Relaxed structures: P63/mmc Mg(0001) on Pm-3m NdHg(110)

12 cells of Mg(0001) on 5 of NdHg(110), with [1-210] along [1-1-2]; the film is strained by +0.8% and −1.2% in the plane and +0.2% along its normal. The learned potential PET-MAD placed the film on the substrate, for up to three pairs of terminations. DFT then relaxed up to 6 Å on each side of the interface, with the rest of the substrate held and the rest of the film rigid, and the same atoms of each slab alone.

The interface (Hg25Mg60Nd25), relaxed in r2SCAN+rVV10:
110
Lattice="-7.6001 5.3741 0 -3.8 -10.7481 0 0 0 38.4" pbc="T T F"
Nd -7.604 -5.392 6.937
Nd -3.804 -5.392 6.937
Nd -7.604 -0.018 6.937
Nd -3.804 -0.018 6.937
Nd -7.604 5.356 6.937
Hg -5.704 -8.079 7.182
Hg -9.504 -2.704 7.182
Hg -5.704 -2.704 7.182
Hg -1.904 -2.704 7.182
Hg -5.704 2.67 7.182
Hg -9.491 -5.376 9.633
Hg -5.691 -5.376 9.633
Hg -9.491 -0.002 9.633
Hg -5.691 -0.002 9.633
Hg -1.891 -0.002 9.633
Nd -3.799 -8.067 9.917
Nd -7.599 -2.693 9.917
Nd -3.799 -2.693 9.917
Nd -7.599 2.682 9.917
Nd -3.799 2.682 9.917
Hg -5.7 -8.061 12.642
Nd -7.6 -5.374 12.642
Nd -3.8 -5.374 12.642
Hg -9.5 -2.687 12.642
Hg -5.7 -2.687 12.642
Hg -1.9 -2.687 12.642
Nd -7.6 0 12.642
Nd -3.8 0 12.642
Nd 0 0 12.642
Hg -5.7 2.687 12.642
Hg -9.517 -5.409 15.219
Hg -5.711 -5.409 15.223
Hg -1.863 0.014 15.22
Nd -3.737 -8.057 15.324
Hg -9.459 0.016 15.258
Hg -5.75 -0.038 15.267
Nd -3.856 2.652 15.316
Nd -7.627 -2.682 15.413
Nd -3.794 -2.689 15.383
Nd -7.6 2.648 15.485
Hg -5.674 -8.021 17.814
Nd -7.617 -5.412 17.902
Nd -3.706 -5.314 17.911
Nd -3.812 -0.045 17.888
Nd -0.017 -0.026 17.973
Hg -5.777 -2.805 18.12
Hg -9.57 -2.733 18.227
Nd -7.601 -0.037 18.194
Hg -1.849 -2.616 18.343
Hg -5.593 2.64 18.286
Mg -5.704 -8.304 20.617
Mg -7.862 -3.242 20.638
Mg -5.03 -1.934 20.718
Mg -7.337 2.889 20.656
Mg -2.802 -6.886 20.797
Mg -5.475 -5.14 20.775
Mg -2.518 -3.864 20.823
Mg -2.151 -0.64 20.79
Mg -4.845 1.119 20.835
Mg -8.319 -6.537 20.894
Mg -10.636 -4.596 21
Mg -7.602 -0.204 21.299
Mg -4.971 -9.914 23.413
Mg -7.479 -8.142 23.386
Mg -4.672 -6.812 23.351
Mg -7.22 -4.997 23.373
Mg -4.352 -3.668 23.369
Mg -9.675 -3.151 23.419
Mg -1.488 -2.329 23.374
Mg -4.023 -0.532 23.384
Mg -6.259 4.393 23.438
Mg -6.828 -1.92 23.481
Mg -9.459 -0.064 23.536
Mg -6.515 1.336 23.495
Mg -5.688 -8.261 25.974
Mg -2.838 -6.918 25.974
Mg -8.221 -6.47 25.974
Mg -5.371 -5.126 25.974
Mg -10.754 -4.678 25.974
Mg -2.521 -3.783 25.974
Mg -7.904 -3.335 25.974
Mg -5.054 -1.991 25.974
Mg -2.204 -0.648 25.974
Mg -7.588 -0.2 25.974
Mg -4.738 1.143 25.974
Mg -7.271 2.935 25.974
Mg -4.647 -6.793 28.573
Mg -7.181 -5.002 28.573
Mg -4.331 -3.659 28.573
Mg -9.714 -3.211 28.573
Mg -1.48 -2.315 28.573
Mg -6.864 -1.867 28.573
Mg -4.014 -0.524 28.573
Mg -9.397 -0.076 28.573
Mg -1.164 0.82 28.573
Mg -6.547 1.268 28.573
Mg -3.697 2.611 28.573
Mg -6.231 4.403 28.573
Mg -5.687 -8.262 31.192
Mg -2.837 -6.918 31.192
Mg -8.221 -6.47 31.192
Mg -5.371 -5.127 31.192
Mg -10.754 -4.679 31.192
Mg -2.521 -3.783 31.192
Mg -7.904 -3.336 31.192
Mg -5.054 -1.992 31.192
Mg -2.204 -0.649 31.192
Mg -7.587 -0.201 31.192
Mg -4.737 1.143 31.192
Mg -7.271 2.934 31.192

The strained slab of P63/mmc Mg(0001) alone (Mg60), relaxed in r2SCAN+rVV10:
60
Lattice="-7.6001 5.3741 0 -3.8 -10.7481 0 0 0 24" pbc="T T F"
Mg -5.681 -8.265 6.788
Mg -2.831 -6.923 6.786
Mg -8.215 -6.475 6.784
Mg -5.364 -5.131 6.786
Mg -10.748 -4.684 6.783
Mg -2.515 -3.787 6.784
Mg -7.898 -3.34 6.786
Mg -5.047 -1.996 6.785
Mg -2.198 -0.653 6.784
Mg -7.581 -0.205 6.792
Mg -4.731 1.14 6.785
Mg -7.265 2.93 6.787
Mg -4.644 -6.8 9.407
Mg -7.177 -5.009 9.405
Mg -4.328 -3.665 9.406
Mg -9.712 -3.218 9.405
Mg -1.478 -2.322 9.405
Mg -6.862 -1.873 9.403
Mg -4.011 -0.531 9.404
Mg -9.394 -0.083 9.403
Mg -1.161 0.812 9.404
Mg -6.545 1.26 9.405
Mg -3.695 2.604 9.406
Mg -6.227 4.396 9.405
Mg -5.68 -8.265 11.999
Mg -2.83 -6.921 11.999
Mg -8.213 -6.474 11.999
Mg -5.363 -5.13 11.999
Mg -10.747 -4.682 11.999
Mg -2.513 -3.787 11.999
Mg -7.897 -3.339 11.999
Mg -5.046 -1.995 11.999
Mg -2.196 -0.652 11.999
Mg -7.58 -0.204 11.999
Mg -4.73 1.14 11.999
Mg -7.263 2.931 11.999
Mg -4.639 -6.797 14.598
Mg -7.173 -5.006 14.598
Mg -4.323 -3.662 14.598
Mg -9.706 -3.215 14.598
Mg -1.473 -2.319 14.598
Mg -6.856 -1.871 14.598
Mg -4.006 -0.527 14.598
Mg -9.39 -0.08 14.598
Mg -1.156 0.816 14.598
Mg -6.539 1.264 14.598
Mg -3.689 2.607 14.598
Mg -6.223 4.399 14.598
Mg -5.68 -8.266 17.217
Mg -2.829 -6.922 17.217
Mg -8.213 -6.474 17.217
Mg -5.363 -5.131 17.217
Mg -10.746 -4.683 17.217
Mg -2.513 -3.787 17.217
Mg -7.896 -3.339 17.217
Mg -5.046 -1.996 17.217
Mg -2.196 -0.652 17.217
Mg -7.58 -0.204 17.217
Mg -4.73 1.139 17.217
Mg -7.263 2.93 17.217
